Relaxed structures from a DFT study of the reaction OH* → O* + H* (decomposition of an adsorbed fragment; the group's H moves to a surface N atom that is three or more bonds from its site, and its O atom bonds to a surface Al atom that is two bonds from its site) at two bonded surface atoms (Al-OH and N-H) on otherwise clean AlN(11-20)

They can include metastable forms, forms that only their symmetry keeps from distorting, and reference structures, such as a clean host or a free molecule. Many lattices were held, and may come from another functional. Learned potentials proposed many of the starting structures, and made any amorphous part.

A slab (40 Al, 18 H, 40 N and 1 O atoms), relaxed in r2SCAN+rVV10 with the first 32 atoms held:
99
Lattice="10.7519 0 0 0 9.9456 0 0 0 22.5" pbc="T T F"
H 3.729 1.994 6
H 9.105 1.994 6
H 1.647 4.48 6
H 7.022 4.48 6
H 3.729 6.966 6
H 9.105 6.966 6
H 1.647 9.453 6
H 7.022 9.453 6
H 1.376 2.213 6.469
H 6.752 2.213 6.469
H 4 4.699 6.469
H 9.376 4.699 6.469
H 1.376 7.186 6.469
H 6.752 7.186 6.469
H 4 9.672 6.469
H 9.376 9.672 6.469
Al 0.896 0 7.3
Al 6.272 0 7.3
N 0.896 1.898 7.3
N 6.272 1.898 7.3
Al 4.48 2.486 7.3
Al 9.856 2.486 7.3
N 4.48 4.385 7.3
N 9.856 4.385 7.3
Al 0.896 4.973 7.3
Al 6.272 4.973 7.3
N 0.896 6.871 7.3
N 6.272 6.871 7.3
Al 4.48 7.459 7.3
Al 9.856 7.459 7.3
N 4.48 9.357 7.3
N 9.856 9.357 7.3
Al 3.559 0.025 8.841
Al 8.934 0.023 8.843
Al 1.815 2.512 8.844
Al 7.193 2.515 8.844
Al 3.565 4.996 8.849
Al 8.93 4.996 8.846
Al 1.814 7.483 8.845
Al 7.191 7.481 8.842
N 3.597 1.914 8.861
N 8.975 1.912 8.861
N 1.781 4.4 8.866
N 7.147 4.401 8.872
N 3.596 6.883 8.864
N 8.974 6.883 8.861
N 1.778 9.372 8.862
N 7.154 9.37 8.857
Al 0.88 0.021 10.389
Al 6.266 0.018 10.389
N 0.912 1.921 10.392
N 6.29 1.917 10.386
Al 4.5 2.501 10.384
Al 9.866 2.503 10.392
N 4.469 4.399 10.415
N 9.841 4.402 10.395
Al 0.88 4.994 10.393
Al 6.27 4.993 10.432
N 0.906 6.891 10.393
N 6.28 6.888 10.376
Al 4.495 7.481 10.388
Al 9.86 7.475 10.395
N 4.464 9.381 10.389
N 9.842 9.375 10.387
N 7.172 9.341 11.936
Al 3.565 0.017 11.981
Al 8.941 0.001 11.986
N 3.585 1.921 11.953
N 8.968 1.897 11.954
Al 1.8 2.499 11.991
Al 7.19 2.503 11.992
N 1.8 4.397 11.97
N 7.138 4.39 11.988
Al 3.574 5.004 11.961
Al 8.921 4.964 11.993
N 3.571 6.879 11.956
N 8.957 6.864 11.958
Al 7.164 7.442 11.985
Al 1.794 7.475 11.991
N 1.787 9.37 11.953
Al 0.734 0.11 13.313
Al 6.125 0.064 13.301
Al 4.668 2.518 13.308
Al 10.009 2.585 13.32
Al 0.709 5.091 13.297
Al 4.643 7.599 13.284
Al 9.998 7.567 13.319
N 6.283 1.824 13.441
N 6.235 6.862 13.444
N 0.901 1.879 13.485
N 4.497 4.348 13.514
N 9.847 4.353 13.482
N 0.889 6.853 13.483
N 9.853 9.337 13.476
N 4.458 9.36 13.475
Al 6.347 5.051 13.618
H 4.048 4.631 14.388
O 7.001 4.456 15.091
H 7.958 4.432 15.168

A slab (40 Al, 18 H, 40 N and 1 O atoms), relaxed in r2SCAN+rVV10 with the first 32 atoms held:
99
Lattice="10.7519 0 0 0 9.9456 0 0 0 22.5" pbc="T T F"
H 3.729 1.994 6
H 9.105 1.994 6
H 1.647 4.48 6
H 7.022 4.48 6
H 3.729 6.966 6
H 9.105 6.966 6
H 1.647 9.453 6
H 7.022 9.453 6
H 1.376 2.213 6.469
H 6.752 2.213 6.469
H 4 4.699 6.469
H 9.376 4.699 6.469
H 1.376 7.186 6.469
H 6.752 7.186 6.469
H 4 9.672 6.469
H 9.376 9.672 6.469
Al 0.896 0 7.3
Al 6.272 0 7.3
N 0.896 1.898 7.3
N 6.272 1.898 7.3
Al 4.48 2.486 7.3
Al 9.856 2.486 7.3
N 4.48 4.385 7.3
N 9.856 4.385 7.3
Al 0.896 4.973 7.3
Al 6.272 4.973 7.3
N 0.896 6.871 7.3
N 6.272 6.871 7.3
Al 4.48 7.459 7.3
Al 9.856 7.459 7.3
N 4.48 9.357 7.3
N 9.856 9.357 7.3
Al 3.559 0.024 8.841
Al 8.934 0.022 8.844
Al 1.815 2.512 8.843
Al 7.193 2.514 8.847
Al 3.564 4.996 8.847
Al 8.929 4.995 8.845
Al 1.814 7.482 8.845
Al 7.191 7.48 8.845
N 3.597 1.913 8.86
N 8.974 1.91 8.862
N 1.781 4.399 8.864
N 7.145 4.4 8.874
N 3.597 6.882 8.864
N 8.973 6.883 8.861
N 1.778 9.371 8.861
N 7.153 9.369 8.859
Al 0.88 0.019 10.388
Al 6.266 0.015 10.392
N 0.911 1.92 10.39
N 6.291 1.915 10.395
Al 4.501 2.501 10.38
Al 9.864 2.504 10.394
N 4.472 4.398 10.408
N 9.836 4.401 10.389
Al 0.876 4.991 10.389
Al 6.271 4.993 10.437
N 0.905 6.889 10.391
N 6.283 6.889 10.384
Al 4.497 7.481 10.387
Al 9.859 7.473 10.398
N 4.466 9.379 10.386
N 9.841 9.373 10.389
N 3.588 1.912 11.944
Al 3.568 5.009 11.946
N 7.17 9.345 11.947
N 1.789 9.367 11.949
Al 3.566 0.011 11.977
N 8.969 1.892 11.96
Al 1.803 2.498 11.987
Al 7.195 2.503 11.997
N 1.803 4.396 11.955
N 7.138 4.388 11.997
Al 8.926 4.963 11.996
N 3.576 6.884 11.955
N 8.956 6.864 11.962
Al 7.165 7.439 11.998
Al 1.796 7.475 11.988
Al 8.945 9.941 11.99
Al 0.738 0.104 13.314
Al 6.127 0.076 13.309
Al 4.657 2.523 13.297
Al 10.025 2.588 13.317
Al 0.723 5.092 13.29
Al 4.647 7.597 13.289
Al 10.001 7.558 13.327
N 6.286 1.846 13.476
N 0.913 1.872 13.482
N 4.472 4.347 13.485
N 9.871 4.35 13.454
N 0.898 6.854 13.481
N 6.239 6.853 13.464
N 9.856 9.33 13.479
N 4.465 9.362 13.472
Al 6.331 5.043 13.624
H 4.052 4.633 14.371
O 6.905 4.445 15.132
H 7.021 3.493 15.182

A slab (40 Al, 18 H, 40 N and 1 O atoms), relaxed in r2SCAN+rVV10 with the first 32 atoms held:
99
Lattice="10.7519 0 0 0 9.9456 0 0 0 22.5" pbc="T T F"
H 3.729 1.994 6
H 9.105 1.994 6
H 1.647 4.48 6
H 7.022 4.48 6
H 3.729 6.966 6
H 9.105 6.966 6
H 1.647 9.453 6
H 7.022 9.453 6
H 1.376 2.213 6.469
H 6.752 2.213 6.469
H 4 4.699 6.469
H 9.376 4.699 6.469
H 1.376 7.186 6.469
H 6.752 7.186 6.469
H 4 9.672 6.469
H 9.376 9.672 6.469
Al 0.896 0 7.3
Al 6.272 0 7.3
N 0.896 1.898 7.3
N 6.272 1.898 7.3
Al 4.48 2.486 7.3
Al 9.856 2.486 7.3
N 4.48 4.385 7.3
N 9.856 4.385 7.3
Al 0.896 4.973 7.3
Al 6.272 4.973 7.3
N 0.896 6.871 7.3
N 6.272 6.871 7.3
Al 4.48 7.459 7.3
Al 9.856 7.459 7.3
N 4.48 9.357 7.3
N 9.856 9.357 7.3
Al 8.941 0.019 8.843
Al 7.195 2.509 8.843
Al 3.557 4.995 8.828
Al 8.918 4.99 8.842
Al 1.813 7.488 8.841
Al 7.189 7.473 8.845
Al 3.564 0.036 8.85
N 3.613 1.921 8.89
N 8.983 1.907 8.866
Al 1.828 2.512 8.853
N 1.772 4.401 8.858
N 7.137 4.394 8.877
N 3.594 6.886 8.852
N 8.968 6.879 8.859
N 1.784 9.376 8.862
N 7.159 9.362 8.852
Al 0.901 0.03 10.397
N 0.953 1.923 10.418
N 6.302 1.896 10.394
Al 9.9 2.497 10.391
N 4.451 4.394 10.377
N 9.809 4.392 10.389
Al 0.842 4.992 10.37
Al 6.241 4.979 10.433
N 0.897 6.896 10.382
N 6.27 6.875 10.384
Al 4.487 7.506 10.369
Al 9.857 7.472 10.389
N 4.467 9.404 10.404
N 9.857 9.373 10.385
Al 6.269 9.944 10.378
Al 4.503 2.495 10.459
Al 3.469 5.047 11.834
Al 7.232 2.473 11.925
N 1.735 4.391 11.915
N 3.549 6.912 11.885
N 7.192 9.289 11.905
Al 3.599 0.056 12.048
N 8.997 1.884 11.951
Al 1.885 2.501 12.047
N 7.095 4.354 12.016
Al 8.897 4.947 12.001
N 8.959 6.844 11.955
Al 7.171 7.394 11.988
Al 1.79 7.506 11.974
N 1.806 9.4 11.967
Al 8.955 9.928 11.977
N 3.722 1.971 12.127
Al 0.736 0.119 13.323
Al 10.046 2.6 13.307
Al 0.702 5.098 13.271
Al 4.627 7.492 13.267
Al 10.004 7.558 13.313
Al 6.142 9.829 13.293
N 6.4 1.663 13.429
N 4.272 4.562 13.368
N 0.92 1.883 13.507
N 9.839 4.358 13.476
N 6.275 6.829 13.504
N 0.899 6.858 13.466
N 4.476 9.257 13.489
N 9.855 9.328 13.475
Al 4.893 2.806 13.614
Al 6.188 5.007 13.638
H 6.84 2.1 14.253
H 3.879 4.839 14.266
O 6.058 3.692 14.78

A slab (40 Al, 18 H, 40 N and 1 O atoms), relaxed in r2SCAN+rVV10 with the first 32 atoms held:
99
Lattice="10.7519 0 0 0 9.9456 0 0 0 22.5" pbc="T T F"
H 3.729 1.994 6
H 9.105 1.994 6
H 1.647 4.48 6
H 7.022 4.48 6
H 3.729 6.966 6
H 9.105 6.966 6
H 1.647 9.453 6
H 7.022 9.453 6
H 1.376 2.213 6.469
H 6.752 2.213 6.469
H 4 4.699 6.469
H 9.376 4.699 6.469
H 1.376 7.186 6.469
H 6.752 7.186 6.469
H 4 9.672 6.469
H 9.376 9.672 6.469
Al 0.896 0 7.3
Al 6.272 0 7.3
N 0.896 1.898 7.3
N 6.272 1.898 7.3
Al 4.48 2.486 7.3
Al 9.856 2.486 7.3
N 4.48 4.385 7.3
N 9.856 4.385 7.3
Al 0.896 4.973 7.3
Al 6.272 4.973 7.3
N 0.896 6.871 7.3
N 6.272 6.871 7.3
Al 4.48 7.459 7.3
Al 9.856 7.459 7.3
N 4.48 9.357 7.3
N 9.856 9.357 7.3
Al 8.929 0.028 8.836
N 3.607 1.915 8.841
N 8.96 1.917 8.849
Al 7.177 2.515 8.848
Al 8.928 4.998 8.837
Al 1.821 7.484 8.846
Al 7.185 7.484 8.842
Al 3.563 0.031 8.852
Al 1.827 2.497 8.852
N 1.777 4.394 8.869
N 7.148 4.405 8.881
Al 3.565 4.986 8.854
N 3.596 6.873 8.865
N 8.974 6.883 8.866
N 1.776 9.369 8.864
N 7.153 9.371 8.855
Al 0.889 0.024 10.395
Al 6.238 0.027 10.372
N 0.883 1.921 10.386
N 6.279 1.924 10.394
Al 4.464 2.485 10.432
Al 9.867 2.502 10.36
N 4.467 4.398 10.41
N 9.844 4.408 10.409
Al 0.897 4.991 10.393
Al 6.244 4.994 10.427
N 0.914 6.886 10.405
N 6.283 6.889 10.388
Al 4.48 7.464 10.401
Al 9.876 7.486 10.381
N 4.458 9.355 10.393
N 9.839 9.377 10.384
N 3.533 1.909 11.858
N 8.943 1.927 11.9
Al 8.879 4.994 11.907
Al 7.174 7.519 11.95
N 7.158 9.391 11.91
Al 8.922 0.032 11.956
Al 3.556 0.102 11.994
Al 1.84 2.469 11.996
Al 7.145 2.492 11.984
N 1.766 4.382 11.992
N 7.119 4.421 12.018
Al 3.603 4.88 12.008
N 3.584 6.809 11.99
N 8.958 6.875 11.961
Al 1.819 7.458 12.006
N 1.779 9.344 11.967
Al 0.748 0.125 13.304
Al 6.08 0.073 13.296
Al 9.957 2.478 13.294
Al 0.741 5.093 13.304
Al 4.641 7.624 13.267
Al 9.999 7.633 13.289
N 0.865 1.899 13.49
N 9.81 4.325 13.509
N 0.849 6.845 13.506
N 6.31 7.04 13.488
N 4.429 9.364 13.473
N 9.841 9.392 13.462
N 6.503 1.761 13.567
N 4.555 4.425 13.593
Al 6.373 5.274 13.595
Al 5.704 3.102 14.34
H 9.236 4.589 14.316
H 4.091 4.879 14.387
O 6.794 4.282 14.973
